Relaxed surfaces of La5Ge3N (I4/mcm)

Miller indices refer to the conventional cell with roughly a = 8.3 Å, c = 14.3 Å. A slab's termination, or an adsorbate's site, needn't be the most stable one. Unless it was free, the lattice is the bulk crystal's, which may come from another functional.

A (100) slab with GeLa5N beyond the crystal's formula (16 Ge, 30 La and 6 N atoms), relaxed in r2SCAN:
52
Lattice="8.357 0 0 0 14.2906 0 0 0 26.5798" pbc="T T F"
La 2.658 2.297 7.953
La 5.843 4.853 7.99
La 5.843 9.438 7.99
La 2.658 11.993 7.953
Ge 4.735 0 8.287
N 4.156 3.694 8.883
N 4.156 10.597 8.883
La 7.899 0 9.075
La 0.189 7.145 9.158
Ge 0.02 3.602 9.356
Ge 0.02 10.688 9.356
Ge 2.914 0 10.149
Ge 5.448 7.145 10.073
La 5.402 2.112 10.49
La 3.024 5.051 10.532
La 3.024 9.239 10.532
La 5.402 12.179 10.49
Ge 7.115 0 12.024
La 1.226 2.067 11.966
La 7.104 5.059 12.014
Ge 1.223 7.145 12.016
La 7.104 9.232 12.014
La 1.226 12.224 11.966
La 4.179 0 13.29
N 0 3.553 13.29
Ge 4.179 3.608 13.29
La 4.179 7.145 13.29
N 0 10.737 13.29
Ge 4.179 10.683 13.29
Ge 1.242 0 14.556
La 7.131 2.067 14.614
La 1.253 5.059 14.566
Ge 7.135 7.145 14.564
La 1.253 9.232 14.566
La 7.131 12.224 14.614
La 5.333 5.051 16.048
La 5.333 9.239 16.048
La 2.955 2.112 16.089
La 2.955 12.179 16.089
Ge 5.443 0 16.431
Ge 2.909 7.145 16.506
Ge 8.337 3.602 17.223
Ge 8.337 10.688 17.223
La 8.168 7.145 17.422
La 0.458 0 17.505
N 4.201 3.694 17.696
N 4.201 10.597 17.696
Ge 3.622 0 18.293
La 5.699 2.297 18.627
La 2.514 4.853 18.59
La 2.514 9.438 18.59
La 5.699 11.993 18.627

A (100) slab with GeLa5N beyond the crystal's formula (34 Ge, 60 La and 12 N atoms), relaxed in r2SCAN:
106
Lattice="14.2906 0 0 0 16.7141 0 0 0 26.5798" pbc="T T F"
La 4.884 2.691 7.947
La 9.407 2.691 7.947
La 2.232 5.683 7.963
La 12.058 5.683 7.963
La 4.882 10.86 8.014
La 9.409 10.86 8.014
La 2.31 14.039 7.958
La 11.98 14.039 7.958
Ge 0 3.573 8.302
Ge 7.145 4.755 8.314
Ge 0 11.979 8.302
N 3.7 12.541 8.901
N 10.591 12.541 8.901
N 3.566 4.183 8.97
N 10.724 4.183 8.97
La 7.145 7.873 9.024
La 0 0.423 9.066
La 0 8.818 9.07
La 7.145 16.553 9.164
Ge 3.628 16.692 9.338
Ge 10.663 16.692 9.338
Ge 3.558 8.352 9.363
Ge 10.732 8.352 9.363
Ge 7.145 11.312 10.081
Ge 7.145 2.925 10.186
Ge 0 5.411 10.175
Ge 0 13.806 10.154
La 2.129 2.912 10.493
La 12.161 2.912 10.493
La 4.999 5.418 10.508
La 9.292 5.418 10.508
La 2.118 11.31 10.499
La 12.173 11.31 10.499
La 5.06 13.712 10.531
La 9.231 13.712 10.531
Ge 0 1.212 12.03
La 5.058 1.263 11.998
La 9.233 1.263 11.998
La 2.054 7.133 11.984
Ge 7.145 7.117 12.031
La 12.236 7.133 11.984
Ge 0 9.6 12.039
La 5.082 9.575 11.991
La 9.209 9.575 11.991
La 2.092 15.48 11.959
Ge 7.145 15.514 12.026
La 12.199 15.48 11.959
La 0 4.179 13.29
Ge 3.559 4.179 13.29
La 7.145 4.179 13.29
Ge 10.731 4.179 13.29
N 3.567 8.362 13.281
N 10.724 8.362 13.281
La 0 12.536 13.29
Ge 3.621 12.536 13.29
La 7.145 12.536 13.29
Ge 10.67 12.536 13.29
N 3.567 16.71 13.298
N 10.724 16.71 13.298
Ge 7.145 1.24 14.548
Ge 0 7.145 14.55
Ge 0 15.471 14.541
La 2.054 1.224 14.595
La 12.236 1.224 14.595
La 5.058 7.094 14.582
La 9.233 7.094 14.582
La 2.092 9.591 14.621
Ge 7.145 9.557 14.554
La 12.199 9.591 14.621
La 5.082 15.496 14.588
La 9.209 15.496 14.588
La 5.06 11.359 16.048
La 9.231 11.359 16.048
La 4.999 2.939 16.072
La 9.292 2.939 16.072
La 2.129 5.445 16.087
La 12.161 5.445 16.087
La 2.118 13.761 16.081
La 12.173 13.761 16.081
Ge 0 2.947 16.405
Ge 7.145 5.432 16.394
Ge 0 11.265 16.425
Ge 7.145 13.759 16.499
Ge 3.558 0.005 17.217
Ge 10.732 0.005 17.217
Ge 3.628 8.379 17.242
Ge 10.663 8.379 17.242
La 7.145 8.518 17.416
La 0 7.934 17.514
La 0 16.253 17.509
La 7.145 0.484 17.556
N 3.566 4.175 17.61
N 10.724 4.175 17.61
N 3.7 12.53 17.679
N 10.591 12.53 17.679
Ge 7.145 3.602 18.266
Ge 0 4.784 18.278
Ge 0 13.092 18.278
La 2.232 2.674 18.617
La 12.058 2.674 18.617
La 4.884 5.666 18.633
La 9.407 5.666 18.633
La 2.31 11.032 18.622
La 11.98 11.032 18.622
La 4.882 14.211 18.566
La 9.409 14.211 18.566

A (100) slab (18 Ge, 30 La and 6 N atoms), relaxed in r2SCAN:
54
Lattice="8.357 0 0 0 14.2906 0 0 0 26.5798" pbc="T T F"
La 2.679 2.244 7.967
La 5.678 4.901 7.967
La 5.678 9.389 7.967
La 2.679 12.047 7.967
Ge 4.777 0 8.31
Ge 3.58 7.145 8.31
N 4.179 3.573 8.98
N 4.179 10.718 8.98
La 7.913 0 9.061
La 0.444 7.145 9.061
Ge 0 3.573 9.35
Ge 0 10.718 9.35
Ge 2.939 0 10.177
Ge 5.419 7.145 10.177
La 5.436 2.137 10.504
La 2.921 5.009 10.504
La 2.921 9.282 10.504
La 5.436 12.154 10.504
Ge 7.138 0 12.044
La 1.231 2.074 11.978
La 7.126 5.071 11.978
Ge 1.219 7.145 12.044
La 7.126 9.219 11.978
La 1.231 12.217 11.978
La 4.179 0 13.29
N 0 3.573 13.29
Ge 4.179 3.573 13.29
La 4.179 7.145 13.29
N 0 10.718 13.29
Ge 4.179 10.718 13.29
Ge 1.219 0 14.536
Ge 7.138 7.145 14.536
La 7.126 2.074 14.602
La 1.231 5.071 14.602
La 1.231 9.219 14.602
La 7.126 12.217 14.602
La 2.921 2.137 16.076
La 5.436 5.009 16.076
La 5.436 9.282 16.076
La 2.921 12.154 16.076
Ge 5.419 0 16.403
Ge 2.939 7.145 16.403
Ge 0 3.573 17.23
Ge 0 10.718 17.23
La 0.444 0 17.518
La 7.913 7.145 17.518
N 4.179 3.573 17.6
N 4.179 10.718 17.6
Ge 3.58 0 18.269
Ge 4.777 7.145 18.269
La 5.678 2.244 18.613
La 2.679 4.901 18.613
La 2.679 9.389 18.613
La 5.678 12.047 18.613

A (100) slab with La10N2 beyond the crystal's formula (30 Ge, 60 La and 12 N atoms), relaxed in r2SCAN:
102
Lattice="14.2906 0 0 0 16.7141 0 0 0 26.5798" pbc="T T F"
La 2.319 5.68 7.941
La 11.971 5.68 7.941
La 4.873 2.506 7.991
La 9.417 2.506 7.991
La 4.781 10.88 7.991
La 9.51 10.88 7.991
La 2.311 14.207 8.005
La 11.979 14.207 8.005
Ge 0 3.642 8.293
N 3.705 4.188 8.888
N 10.586 4.188 8.888
N 3.557 12.549 8.855
N 10.733 12.549 8.855
La 0 0.487 9.058
La 7.145 8.173 9.157
La 0 8.541 9.158
La 7.145 16.493 9.169
Ge 3.55 8.355 9.341
Ge 10.741 8.355 9.341
Ge 3.627 16.686 9.377
Ge 10.664 16.686 9.377
Ge 7.145 11.256 10.028
Ge 0 13.797 10.043
Ge 7.145 2.911 10.082
Ge 0 5.442 10.168
La 2.124 2.963 10.494
La 12.167 2.963 10.494
La 5.069 5.334 10.526
La 9.222 5.334 10.526
La 2.048 11.381 10.508
La 12.243 11.381 10.508
La 5.053 13.666 10.534
La 9.238 13.666 10.534
La 5.081 1.239 12.028
La 9.209 1.239 12.028
Ge 0 1.261 12.02
La 2.087 7.093 11.98
La 12.204 7.093 11.98
Ge 7.145 7.15 12.003
Ge 0 9.568 12.012
La 5.037 9.626 11.986
La 9.254 9.626 11.986
La 2.058 15.496 11.989
Ge 7.145 15.461 12.027
La 12.233 15.496 11.989
La 0 4.179 13.29
Ge 3.625 4.179 13.29
La 7.145 4.179 13.29
Ge 10.666 4.179 13.29
N 3.561 8.365 13.289
N 10.729 8.365 13.289
La 0 12.536 13.29
Ge 3.545 12.536 13.29
La 7.145 12.536 13.29
Ge 10.746 12.536 13.29
N 3.561 16.706 13.291
N 10.729 16.706 13.291
Ge 7.145 1.207 14.577
La 2.087 1.264 14.6
La 12.204 1.264 14.6
Ge 0 7.096 14.56
La 5.081 7.118 14.552
La 9.209 7.118 14.552
La 2.058 9.575 14.591
Ge 7.145 9.61 14.553
La 12.233 9.575 14.591
La 5.037 15.445 14.594
La 9.254 15.445 14.594
Ge 0 15.503 14.567
La 5.053 11.405 16.046
La 9.238 11.405 16.046
La 5.069 3.023 16.053
La 9.222 3.023 16.053
La 2.124 5.394 16.086
La 12.167 5.394 16.086
La 2.048 13.69 16.072
La 12.243 13.69 16.072
Ge 0 2.915 16.412
Ge 7.145 5.446 16.498
Ge 0 11.274 16.537
Ge 7.145 13.815 16.552
Ge 3.55 0.002 17.239
Ge 10.741 0.002 17.239
Ge 3.627 8.385 17.203
Ge 10.664 8.385 17.203
La 7.145 0.184 17.423
La 7.145 8.578 17.411
La 0 16.53 17.422
La 0 7.87 17.522
N 3.705 4.169 17.691
N 10.586 4.169 17.691
N 3.557 12.522 17.725
N 10.733 12.522 17.725
Ge 0 4.715 18.287
La 2.319 2.677 18.639
La 11.971 2.677 18.639
La 4.873 5.851 18.588
La 9.417 5.851 18.588
La 2.311 10.864 18.575
La 11.979 10.864 18.575
La 4.781 14.191 18.588
La 9.51 14.191 18.588

A (100) slab with Ge2La10N2 beyond the crystal's formula (14 Ge, 30 La and 6 N atoms), relaxed in r2SCAN:
50
Lattice="8.357 0 0 0 14.2906 0 0 0 26.5798" pbc="T T F"
La 2.516 2.345 7.991
La 5.841 4.801 7.991
La 5.841 9.49 7.991
La 2.516 11.946 7.991
N 4.179 3.573 8.858
N 4.179 10.718 8.858
La 8.145 0 9.17
La 0.212 7.145 9.17
Ge 0 3.573 9.364
Ge 0 10.718 9.364
Ge 2.898 0 10.034
Ge 5.459 7.145 10.034
La 5.313 2.067 10.522
La 3.044 5.078 10.522
La 3.044 9.213 10.522
La 5.313 12.223 10.522
Ge 7.124 0 12.009
La 1.26 2.084 12.006
La 7.097 5.061 12.006
Ge 1.233 7.145 12.009
La 7.097 9.23 12.006
La 1.26 12.206 12.006
La 4.179 0 13.29
N 0 3.573 13.29
Ge 4.179 3.573 13.29
La 4.179 7.145 13.29
N 0 10.718 13.29
Ge 4.179 10.718 13.29
Ge 1.233 0 14.571
La 7.097 2.084 14.574
La 1.26 5.061 14.574
Ge 7.124 7.145 14.571
La 1.26 9.23 14.574
La 7.097 12.206 14.574
La 3.044 2.067 16.058
La 5.313 5.078 16.058
La 5.313 9.213 16.058
La 3.044 12.223 16.058
Ge 5.459 0 16.546
Ge 2.898 7.145 16.546
Ge 0 3.573 17.216
Ge 0 10.718 17.216
La 0.212 0 17.41
La 8.145 7.145 17.41
N 4.179 3.573 17.722
N 4.179 10.718 17.722
La 5.841 2.345 18.589
La 2.516 4.801 18.589
La 2.516 9.49 18.589
La 5.841 11.946 18.589

A (100) slab with GeLa9N3 beyond the crystal's formula (34 Ge, 64 La and 14 N atoms), relaxed in r2SCAN:
112
Lattice="14.2906 0 0 0 16.7141 0 0 0 32.3541" pbc="T T F"
N 9.722 2.45 9.277
La 9.072 4.525 9.579
La 11.81 2.05 9.866
La 8.607 0.855 10.477
La 9.199 9.562 10.744
La 12.198 6.875 10.789
Ge 7.164 7.108 10.764
La 5.109 9.663 10.845
La 2.28 15.178 10.798
La 4.705 1.643 10.936
La 2.345 6.835 10.89
La 11.995 15.054 10.892
N 10.712 0.198 11.242
Ge 0.012 0.573 11.198
Ge 0.109 8.956 11.221
N 10.697 8.305 11.804
N 3.644 16.612 11.825
N 3.683 8.318 11.898
La 0.45 12.075 11.934
La 6.455 4.404 11.984
La 7.459 12.655 12.013
La 0.203 3.754 12.087
Ge 11.033 4.233 12.11
Ge 3.558 12.506 12.236
Ge 10.555 12.474 12.198
Ge 3.384 4.116 12.324
Ge 0.052 15.445 13.041
Ge 6.976 1.211 13.126
Ge 0.072 7.15 13.089
La 9.193 6.945 13.204
Ge 7.133 9.646 13.199
La 12.123 9.667 13.231
La 12.02 1.117 13.324
La 5.124 15.406 13.303
La 2.24 9.591 13.431
La 9.172 15.435 13.365
La 2.149 1.125 13.479
La 5.099 7.145 13.47
La 9.203 2.978 14.686
La 12.23 13.745 14.719
La 2.02 5.374 14.949
Ge 7.14 5.377 14.931
La 12.239 5.432 14.858
La 9.275 11.178 14.899
Ge 0.037 11.285 14.88
La 5.085 11.356 14.924
Ge 7.179 13.736 14.943
La 5.008 2.884 15.028
Ge 14.252 2.885 14.965
La 2.13 13.821 14.953
Ge 10.671 0.012 16.109
N 10.697 4.138 16.071
Ge 10.718 8.348 16.118
N 10.769 12.531 16.102
La 0 0 16.177
La 7.145 0 16.177
La 0 8.357 16.177
Ge 3.572 8.366 16.236
La 7.145 8.357 16.177
Ge 3.62 16.702 16.246
N 3.521 4.183 16.252
N 3.594 12.576 16.283
La 9.282 13.83 17.326
La 12.16 2.893 17.401
Ge 7.111 2.978 17.412
La 9.206 5.358 17.43
Ge 7.15 11.337 17.423
La 12.27 11.34 17.405
Ge 0.038 13.829 17.389
Ge 14.254 5.429 17.474
La 5.016 5.536 17.455
La 2.051 11.282 17.496
La 2.061 2.969 17.635
La 5.087 13.736 17.668
La 12.051 7.123 18.923
La 9.191 9.569 18.884
La 12.142 15.589 18.875
La 5.118 1.279 18.99
La 2.271 15.597 19.03
La 9.167 1.308 19.051
La 2.167 7.047 19.123
La 5.098 9.769 19.15
Ge 7.158 7.068 19.155
Ge 7.315 15.504 19.228
Ge 14.239 1.269 19.313
Ge 14.219 9.564 19.265
Ge 10.907 12.598 20.03
Ge 10.732 4.208 20.118
Ge 3.736 4.24 20.156
Ge 3.258 12.481 20.244
La 6.832 4.06 20.341
La 14.087 12.96 20.267
La 13.841 4.639 20.42
La 7.836 12.31 20.37
N 10.646 0.102 20.529
N 10.608 8.396 20.456
N 3.594 8.409 20.551
Ge 14.182 7.758 21.133
N 3.578 16.516 21.112
Ge 14.279 16.141 21.156
La 9.585 15.071 21.418
La 2.295 1.66 21.462
La 9.182 7.051 21.509
La 11.946 9.879 21.464
La 12.011 1.536 21.556
La 5.092 7.152 21.61
Ge 7.126 9.606 21.591
La 2.093 9.839 21.565
La 5.684 15.859 21.877
La 2.48 14.664 22.488
La 5.218 12.189 22.775
N 4.569 14.264 23.078

A (100) slab with La2 beyond the crystal's formula (36 Ge, 62 La and 12 N atoms), relaxed in r2SCAN:
110
Lattice="14.2906 0 0 0 16.7141 0 0 0 29.7713" pbc="T T F"
La 12.373 2.83 8.423
La 9.288 1.438 9.492
La 2.281 7.034 9.512
La 9.388 9.839 9.515
La 12.077 15.4 9.518
La 4.836 1.472 9.6
La 12.199 6.879 9.552
La 4.917 10.018 9.607
La 2.054 15.331 9.555
Ge 0.049 1.054 9.653
Ge 7.125 7.808 9.896
Ge 0.031 9.061 9.946
Ge 7.105 16.096 9.931
N 10.732 8.36 10.532
N 10.74 0.077 10.619
La 0.578 3.899 10.618
La 6.902 4.642 10.611
N 3.586 8.479 10.573
La 7.576 13.003 10.641
N 3.514 16.662 10.588
La 0.143 12.216 10.713
Ge 10.797 4.106 10.782
Ge 3.711 4.258 10.902
Ge 10.686 12.579 10.921
Ge 3.385 12.564 10.992
Ge 7.063 1.214 11.8
Ge 0.056 7.194 11.79
Ge 7.159 9.62 11.779
Ge 14.272 15.438 11.871
La 9.306 7.073 12.003
La 4.985 15.314 12.012
La 12.238 1.35 12.073
La 5.011 7.188 12.089
La 12.143 9.668 12.052
La 2.142 1.163 12.2
La 2.152 9.686 12.161
La 9.318 15.55 12.155
La 9.182 2.969 13.494
La 12.259 5.386 13.516
Ge 0.073 2.965 13.639
La 5.079 2.957 13.567
Ge 7.141 5.426 13.59
La 2.128 5.467 13.61
La 9.192 11.269 13.609
La 5.088 11.364 13.615
Ge 7.171 13.79 13.649
La 12.172 13.764 13.562
Ge 14.26 11.32 13.695
La 2.072 13.813 13.666
N 10.716 4.18 14.791
Ge 10.698 8.341 14.839
La 0 0 14.886
La 7.145 0 14.886
Ge 10.724 0.059 14.869
N 3.598 4.208 14.884
La 0 8.357 14.886
Ge 3.592 8.373 14.932
La 7.145 8.357 14.886
N 10.693 12.506 14.887
Ge 3.567 16.655 14.902
N 3.575 12.534 14.981
Ge 7.12 2.924 16.122
La 12.219 2.901 16.105
Ge 0.03 5.394 16.076
Ge 14.218 13.749 16.132
La 2.119 2.95 16.209
La 5.099 5.445 16.163
La 9.203 5.35 16.157
La 12.163 11.247 16.162
Ge 7.15 11.288 16.182
La 9.212 13.757 16.204
La 2.031 11.328 16.255
La 5.109 13.745 16.277
La 4.972 1.164 17.616
La 12.139 7.028 17.61
La 12.149 15.552 17.571
La 2.147 7.046 17.72
La 9.28 9.526 17.682
La 2.053 15.364 17.698
La 9.305 1.4 17.76
La 4.985 9.641 17.768
Ge 0.019 1.276 17.901
Ge 7.132 7.094 17.992
Ge 14.235 9.52 17.981
Ge 7.228 15.5 17.971
Ge 3.605 4.135 18.85
Ge 10.906 4.15 18.779
Ge 10.58 12.456 18.869
Ge 3.494 12.608 18.989
La 6.714 3.711 19.13
La 14.148 4.498 19.059
N 10.776 0.052 19.183
N 10.705 8.235 19.198
N 3.558 8.354 19.239
La 7.389 12.072 19.161
La 13.712 12.815 19.154
N 3.55 16.637 19.152
Ge 7.186 0.619 19.84
Ge 14.26 7.653 19.826
Ge 7.165 8.906 19.876
Ge 14.242 15.66 20.118
La 12.236 1.383 20.216
La 9.374 6.696 20.164
La 2.092 9.835 20.219
La 9.454 15.242 20.171
La 2.214 1.314 20.254
La 4.903 6.875 20.256
La 12.01 9.68 20.259
La 5.003 15.276 20.279
La 1.918 13.884 21.348

A (100) slab with Ge3La3N beyond the crystal's formula (36 Ge, 58 La and 12 N atoms), relaxed in r2SCAN:
106
Lattice="14.2906 0 0 0 16.7141 0 0 0 26.5798" pbc="T T F"
La 2.168 5.591 7.933
La 9.398 11.085 7.868
La 9.354 2.572 7.982
La 4.923 2.675 8.018
La 12.069 5.522 8.001
La 4.916 10.722 8.046
La 12.022 14.106 8.015
Ge 0.052 3.406 8.33
Ge 7.21 4.744 8.325
Ge 14.231 11.951 8.312
Ge 7.08 13.073 8.29
N 10.697 12.58 8.918
N 10.764 4.002 8.998
N 3.61 4.219 8.987
La 7.734 7.834 8.982
La 0.075 8.837 8.966
La 0.691 0.213 9.1
La 7.099 16.247 9.123
Ge 10.802 8.31 9.247
Ge 3.254 8.211 9.287
Ge 10.454 16.649 9.437
Ge 3.741 0.107 9.468
N 4.124 11.618 9.807
Ge 7.366 11.261 10.127
Ge 7.161 2.944 10.219
Ge 14.284 5.289 10.199
Ge 14.181 13.776 10.18
La 12.21 2.642 10.392
La 5.044 5.617 10.354
La 12.096 11.25 10.444
La 4.936 13.692 10.396
La 1.984 11.327 10.491
La 9.255 13.768 10.505
La 2.235 3.006 10.615
La 9.367 5.265 10.585
La 4.92 9.774 11.741
La 12.202 7.123 11.896
Ge 0.106 1.198 12.022
La 2.026 7.14 11.976
Ge 7.206 7.129 11.956
La 9.187 9.604 11.978
Ge 14.228 9.562 12.029
La 12.233 15.463 11.999
La 9.151 1.11 12.133
La 5.073 1.269 12.051
La 2.164 15.434 12.078
Ge 7.076 15.417 12.09
N 10.711 8.344 13.217
N 3.579 8.439 13.187
Ge 10.772 12.503 13.237
Ge 10.707 4.056 13.294
La 0 4.179 13.29
La 7.145 4.179 13.29
Ge 3.583 4.301 13.285
La 0 12.536 13.29
La 7.145 12.536 13.29
Ge 3.519 12.568 13.343
N 3.579 0.013 13.362
N 10.712 16.632 13.393
La 5.14 7.247 14.447
La 9.218 7.088 14.529
La 12.127 9.638 14.502
Ge 7.215 9.654 14.49
Ge 7.085 1.228 14.624
La 12.264 1.218 14.604
Ge 14.184 7.159 14.558
La 2.057 9.608 14.581
Ge 0.063 15.509 14.551
La 5.104 15.467 14.602
La 2.088 1.234 14.684
La 9.371 15.298 14.839
La 4.923 3.092 15.994
La 12.056 5.351 15.964
La 5.035 11.303 16.075
La 12.306 13.744 16.089
La 2.195 13.821 16.136
La 9.246 2.74 16.226
La 2.081 5.715 16.188
La 9.354 11.379 16.184
Ge 0.007 3.068 16.38
Ge 7.13 5.413 16.361
Ge 0.11 11.295 16.399
Ge 6.924 13.81 16.453
N 10.167 13.453 16.773
Ge 10.549 8.25 17.112
Ge 3.836 8.422 17.143
Ge 3.488 0.047 17.333
Ge 11.037 0.146 17.293
La 13.6 8.144 17.479
La 7.191 8.824 17.457
La 6.557 0.523 17.598
N 10.68 4.138 17.593
N 3.527 4.355 17.582
La 14.215 16.234 17.614
N 3.593 12.491 17.662
Ge 7.081 3.613 18.255
Ge 14.238 4.951 18.25
Ge 7.21 11.998 18.29
Ge 0.06 13.12 18.268
La 9.374 14.349 18.534
La 2.221 2.835 18.579
La 12.122 2.766 18.647
La 9.368 5.682 18.562
La 4.937 5.785 18.597
La 2.268 10.965 18.564
La 4.892 13.987 18.712

A (100) slab with La14N4 beyond the crystal's formula (30 Ge, 64 La and 14 N atoms), relaxed in r2SCAN:
108
Lattice="14.2906 0 0 0 16.7141 0 0 0 32.3541" pbc="T T F"
N 9.716 2.422 9.274
La 9.016 4.404 9.592
La 11.84 2.083 9.877
La 8.655 0.776 10.534
La 12.187 6.788 10.846
La 9.545 9.89 10.814
La 2.24 15.188 10.779
La 2.382 6.764 10.931
La 4.86 10.176 10.928
La 11.972 15.098 10.912
La 4.72 1.686 10.955
Ge 0.035 0.592 11.204
N 10.804 0.331 11.277
N 3.602 8.474 11.715
N 10.769 8.314 11.815
N 3.665 16.586 11.783
La 0.031 12.302 12.044
La 7.892 12.875 12.047
La 0.288 3.779 12.079
Ge 10.978 4.279 12.118
La 6.45 4.236 12.172
Ge 10.973 12.332 12.229
Ge 3.394 4.172 12.325
Ge 3.317 12.496 12.275
Ge 7.203 9.636 12.912
Ge 0.073 7.2 12.991
Ge 6.973 1.217 13.143
Ge 14.289 15.451 13.056
La 9.14 7.032 13.165
La 5.171 15.342 13.189
La 12.018 1.189 13.326
La 5.147 7.277 13.34
La 9.13 15.475 13.338
La 2.186 1.077 13.477
La 12.174 9.474 13.494
La 2.177 9.553 13.47
La 9.161 2.989 14.745
La 12.205 13.794 14.807
La 2.074 5.429 14.926
Ge 7.121 5.441 14.923
La 12.222 5.403 14.878
La 9.254 11.207 14.909
Ge 0.018 11.302 14.908
La 5.133 11.385 14.87
La 2.122 13.837 14.94
Ge 7.201 13.765 14.93
La 4.996 2.858 15.022
Ge 14.279 2.891 14.952
Ge 10.695 0.021 16.101
N 10.675 4.159 16.117
N 10.747 12.489 16.109
La 0 0 16.177
La 7.145 0 16.177
N 3.544 4.225 16.246
Ge 10.668 8.325 16.181
La 0 8.357 16.177
Ge 3.622 8.389 16.173
La 7.145 8.357 16.177
N 3.616 12.555 16.238
Ge 3.596 16.693 16.253
La 9.295 13.856 17.332
Ge 7.089 2.949 17.424
La 12.169 2.877 17.414
Ge 14.273 5.412 17.446
La 5.037 5.507 17.445
Ge 7.169 11.273 17.431
La 12.217 11.285 17.428
Ge 0.011 13.823 17.402
La 2.086 2.92 17.547
La 9.158 5.329 17.484
La 2.069 11.311 17.476
La 5.129 13.725 17.609
La 2.117 7.24 18.861
La 12.113 7.161 18.884
La 12.104 15.637 18.877
La 5.16 1.239 19.016
La 9.143 9.437 19.014
La 2.272 15.525 19.028
La 9.12 1.372 19.166
La 5.151 9.682 19.189
Ge 7.318 15.497 19.211
Ge 0.002 1.263 19.298
Ge 7.087 7.078 19.442
Ge 14.218 9.514 19.363
Ge 10.896 12.542 20.029
Ge 10.974 4.218 20.079
Ge 3.318 4.382 20.125
Ge 3.313 12.435 20.236
La 7.841 12.478 20.182
La 6.399 3.839 20.307
La 14.26 4.412 20.31
La 14.003 12.935 20.275
N 3.522 8.4 20.54
N 10.626 0.128 20.572
N 10.688 8.24 20.639
N 3.486 16.383 21.077
Ge 14.256 16.122 21.15
La 2.319 1.617 21.442
La 9.431 6.538 21.426
La 11.909 9.95 21.423
La 9.57 15.028 21.399
La 4.745 6.824 21.54
La 2.103 9.926 21.508
La 12.05 1.526 21.575
La 5.635 15.938 21.82
La 2.45 14.631 22.477
La 5.275 12.31 22.762
N 4.575 14.293 23.08

A (100) slab with GeLa7N beyond the crystal's formula (34 Ge, 62 La and 12 N atoms), relaxed in r2SCAN:
108
Lattice="14.2906 0 0 0 16.7141 0 0 0 29.7713" pbc="T T F"
La 12.475 2.619 8.501
La 12.207 6.823 9.527
La 2.228 6.979 9.54
La 9.437 9.803 9.541
La 4.924 9.902 9.504
La 11.939 15.43 9.46
La 9.238 1.672 9.638
La 2.257 15.146 9.589
La 4.787 1.673 9.673
Ge 0.033 0.764 9.864
Ge 7.121 7.795 9.889
Ge 14.275 9.048 9.899
La 6.646 4.694 10.522
N 10.715 8.261 10.527
N 3.545 8.486 10.547
N 3.662 16.625 10.486
N 10.577 0.08 10.596
La 13.774 12.178 10.647
La 0.472 3.847 10.703
Ge 10.971 4.04 10.819
La 7.112 12.687 10.775
Ge 10.621 12.602 10.88
Ge 3.615 4.275 10.958
Ge 3.792 12.61 10.964
Ge 7.058 1.174 11.744
Ge 14.255 15.49 11.748
Ge 0.044 7.188 11.804
Ge 7.163 9.611 11.784
La 9.275 6.966 11.945
La 2.095 9.818 11.987
La 4.96 7.262 12.14
La 12.11 9.517 12.136
La 5.043 15.479 12.134
La 9.233 15.546 12.139
La 2.159 1.131 12.184
La 12.179 1.295 12.16
La 2.063 13.739 13.547
La 5.088 2.979 13.585
La 9.162 2.998 13.551
La 12.304 5.365 13.569
La 2.105 5.461 13.638
Ge 7.105 5.457 13.587
La 9.223 11.283 13.568
Ge 14.216 11.328 13.611
La 12.155 13.831 13.58
Ge 0.071 2.916 13.684
La 5.067 11.259 13.653
Ge 7.157 13.74 13.651
N 10.736 4.159 14.826
La 0 0 14.886
La 7.145 0 14.886
Ge 10.669 0.03 14.868
N 3.58 4.169 14.906
Ge 10.733 8.275 14.851
La 0 8.357 14.886
Ge 3.557 8.439 14.92
La 7.145 8.357 14.886
N 10.71 12.545 14.865
N 3.555 12.555 14.946
Ge 3.622 16.684 14.903
Ge 7.134 2.974 16.12
La 9.223 5.455 16.118
La 12.186 11.253 16.133
Ge 14.219 13.798 16.088
La 2.136 2.883 16.191
La 12.228 2.975 16.224
Ge 0.075 5.386 16.16
La 5.067 5.431 16.203
La 1.987 11.349 16.203
Ge 7.185 11.257 16.184
La 5.128 13.716 16.221
La 9.203 13.736 16.186
La 5.058 1.168 17.632
La 9.247 1.235 17.638
La 2.18 7.197 17.636
La 9.331 9.452 17.631
La 2.112 15.419 17.611
La 12.131 15.583 17.588
La 12.196 6.896 17.785
La 5.016 9.749 17.826
Ge 0.036 1.224 18.023
Ge 7.128 7.103 17.987
Ge 14.246 9.526 17.967
Ge 7.232 15.54 18.027
Ge 10.498 4.105 18.807
Ge 10.676 12.439 18.813
Ge 3.67 4.112 18.892
La 7.178 4.027 18.997
Ge 3.32 12.674 18.952
La 0.517 4.536 19.124
La 13.819 12.867 19.068
N 10.745 8.228 19.225
N 3.575 8.453 19.244
La 7.644 12.02 19.249
N 3.714 16.634 19.176
N 10.629 0.089 19.286
Ge 0.015 7.666 19.873
Ge 7.17 8.919 19.882
Ge 14.257 15.95 19.907
La 5.052 15.042 20.134
La 9.504 15.041 20.098
La 12.033 1.568 20.182
La 4.853 6.911 20.23
La 12.063 9.735 20.231
La 2.084 9.891 20.244
La 2.352 1.284 20.311
La 9.366 6.812 20.267
La 1.816 14.095 21.27
